Relaxed structures: Fm-3m Ag(100) on Cc Cu2SiS3(010)

9 cells of Ag(100) on 2 of Cu2SiS3(010), with [013] along [100]; the film is strained by +2.5% and −2.8% in the plane and +0.4% along its normal. The learned potential PET-MAD placed the film on the substrate, for up to three pairs of terminations. DFT then relaxed up to 6 Å on each side of the interface, with the rest of the substrate held and the rest of the film rigid, and the same atoms of each slab alone.

The interface (Ag54Cu32S48Si16), relaxed in r2SCAN+rVV10:
150
Lattice="-1.9758 5.9656 0 -10.557 -5.9656 0 0 0 46.08" pbc="T T F"
S -10.429 -3.639 6.515
S -6.138 2.326 6.515
S -8.464 -0.773 6.647
S -2.197 -0.773 6.647
Si -8.803 -2.683 7.362
Cu -6.661 0.334 7.393
Cu -0.395 0.334 7.393
Si -4.512 3.282 7.362
S -7.364 -3.644 8.532
Cu -11.344 -2.998 8.497
S -3.074 2.322 8.532
Cu -7.054 2.967 8.497
Cu -9.337 -0.008 8.622
Cu -3.071 -0.008 8.622
S -11.531 -0.695 8.799
S -5.265 -0.695 8.799
Cu -8.393 -2.972 10.438
Cu -4.102 2.993 10.438
Si -10.46 -5.835 10.488
S -10.549 -3.738 10.525
Si -6.169 0.13 10.488
S -6.259 2.228 10.525
S -8.264 -0.656 10.594
S -1.998 -0.656 10.594
S -11.401 -0.666 12.283
S -5.134 -0.666 12.283
S -7.426 -3.732 12.376
Cu -11.544 -2.976 12.412
Cu -5.277 -2.976 12.412
Si -9.314 0.141 12.381
Si -3.048 0.141 12.381
S -3.135 2.234 12.376
S -8.426 -0.691 14.087
S -2.16 -0.691 14.087
Cu -6.279 0.014 14.153
Cu -0.013 0.014 14.153
S -10.571 -3.674 14.334
Cu -8.425 -2.968 14.268
S -6.281 2.292 14.334
Cu -4.134 2.997 14.268
Si -11.46 -2.842 16.04
Si -5.193 -2.842 16.04
S -11.547 -0.749 16.045
S -5.28 -0.749 16.045
Cu -9.399 0.007 16.009
Cu -3.132 0.007 16.009
S -7.28 -3.649 16.138
S -2.989 2.317 16.138
S -10.413 -3.649 17.816
S -6.122 2.317 17.816
Cu -10.556 -5.959 17.946
Si -8.326 -2.842 17.914
S -8.414 -0.749 17.909
S -2.147 -0.749 17.909
Cu -6.265 0.007 17.946
Si -4.036 3.124 17.914
S -7.438 -3.674 19.62
S -3.147 2.292 19.62
Cu -5.291 -2.968 19.687
Cu -1.001 2.997 19.687
Cu -9.412 0.014 19.801
Cu -3.146 0.014 19.801
S -11.559 -0.691 19.868
S -5.293 -0.691 19.868
Cu -8.411 -2.976 21.542
Cu -4.12 2.99 21.542
Si -10.472 -5.825 21.573
S -10.559 -3.732 21.578
Si -6.181 0.141 21.573
S -6.268 2.234 21.578
S -8.268 -0.666 21.672
S -2.001 -0.666 21.672
S -7.39 -3.713 23.397
S -11.403 -0.667 23.351
S -5.14 -0.652 23.361
Si -9.325 0.159 23.431
S -3.135 2.237 23.431
Cu -5.247 -2.958 23.494
Si -3.036 0.144 23.465
Cu -0.996 2.997 23.478
Cu -8.473 -2.926 25.202
S -2.156 -0.689 25.188
S -8.465 -0.646 25.166
Cu -6.334 0.128 25.169
S -10.545 -3.729 25.335
Cu -12.496 -0.022 25.306
Cu -4.135 2.996 25.327
S -6.29 2.368 25.442
Cu -9.71 0.36 26.793
Cu -3.39 0.25 26.884
S -7.409 -3.423 27.142
S -5.395 -0.695 27.054
S -2.959 2.405 27.142
Si -11.363 -3.11 27.206
Si -5.288 -2.866 27.195
S -11.534 -0.905 27.162
Ag -10.475 -4.069 29.328
Ag -8.33 -2.117 29.287
Ag -4.078 -2.182 29.36
Ag -10.323 -0.085 29.389
Ag -6.202 -0.148 29.386
Ag -2.059 -0.118 29.35
Ag -8.153 1.823 29.409
Ag -4.065 1.834 29.386
Ag -2.017 3.934 29.497
Ag -8.348 -4.079 31.399
Ag -10.398 -2.107 31.415
Ag -6.233 -2.117 31.431
Ag -8.283 -0.16 31.384
Ag -12.452 -0.06 31.427
Ag -4.102 -0.141 31.41
Ag -6.133 1.841 31.424
Ag -1.99 1.867 31.44
Ag -4.042 3.869 31.428
Ag -10.441 -4.088 33.478
Ag -8.319 -2.109 33.485
Ag -4.14 -2.113 33.473
Ag -10.362 -0.112 33.482
Ag -6.195 -0.124 33.479
Ag -2.011 -0.12 33.5
Ag -8.235 1.858 33.464
Ag -4.071 1.865 33.477
Ag -1.934 3.868 33.464
Ag -8.354 -4.097 35.531
Ag -10.405 -2.108 35.531
Ag -6.227 -2.108 35.531
Ag -12.456 -0.12 35.531
Ag -8.279 -0.12 35.531
Ag -4.101 -0.12 35.531
Ag -6.152 1.869 35.531
Ag -1.974 1.869 35.531
Ag -4.026 3.857 35.531
Ag -10.446 -4.098 37.588
Ag -8.32 -2.109 37.588
Ag -4.142 -2.109 37.588
Ag -10.371 -0.121 37.588
Ag -6.193 -0.121 37.588
Ag -2.016 -0.121 37.588
Ag -8.244 1.868 37.588
Ag -4.067 1.868 37.588
Ag -1.94 3.857 37.588
Ag -8.357 -4.097 39.604
Ag -10.408 -2.108 39.604
Ag -6.231 -2.108 39.604
Ag -12.46 -0.12 39.604
Ag -8.282 -0.12 39.604
Ag -4.104 -0.12 39.604
Ag -6.155 1.869 39.604
Ag -1.978 1.869 39.604
Ag -4.029 3.857 39.604

The strained slab of Fm-3m Ag(100) alone (Ag54), relaxed in r2SCAN+rVV10:
54
Lattice="-1.9758 5.9656 0 -10.557 -5.9656 0 0 0 24" pbc="T T F"
Ag -10.442 -4.093 6.902
Ag -8.316 -2.104 6.902
Ag -4.138 -2.104 6.902
Ag -10.367 -0.115 6.902
Ag -6.189 -0.115 6.902
Ag -2.012 -0.115 6.902
Ag -8.241 1.873 6.902
Ag -4.063 1.873 6.902
Ag -1.937 3.862 6.902
Ag -8.354 -4.093 8.918
Ag -10.405 -2.105 8.918
Ag -6.227 -2.105 8.918
Ag -12.456 -0.116 8.918
Ag -8.278 -0.116 8.918
Ag -4.101 -0.116 8.918
Ag -6.152 1.872 8.918
Ag -1.974 1.872 8.918
Ag -4.026 3.861 8.918
Ag -10.441 -4.094 10.975
Ag -8.315 -2.105 10.975
Ag -4.137 -2.105 10.975
Ag -10.366 -0.117 10.975
Ag -6.188 -0.117 10.975
Ag -2.011 -0.117 10.975
Ag -8.239 1.872 10.975
Ag -4.062 1.872 10.975
Ag -1.935 3.86 10.975
Ag -8.351 -4.093 13.026
Ag -10.402 -2.105 13.026
Ag -6.224 -2.105 13.026
Ag -12.453 -0.116 13.026
Ag -8.275 -0.116 13.026
Ag -4.098 -0.116 13.026
Ag -6.149 1.872 13.026
Ag -1.971 1.872 13.026
Ag -4.022 3.861 13.026
Ag -10.443 -4.094 15.082
Ag -8.317 -2.106 15.082
Ag -4.139 -2.106 15.082
Ag -10.368 -0.117 15.082
Ag -6.19 -0.117 15.082
Ag -2.012 -0.117 15.082
Ag -8.241 1.871 15.082
Ag -4.064 1.871 15.082
Ag -1.937 3.86 15.082
Ag -8.354 -4.093 17.099
Ag -10.405 -2.105 17.099
Ag -6.228 -2.105 17.099
Ag -12.456 -0.116 17.099
Ag -8.279 -0.116 17.099
Ag -4.101 -0.116 17.099
Ag -6.152 1.872 17.099
Ag -1.975 1.872 17.099
Ag -4.026 3.861 17.099
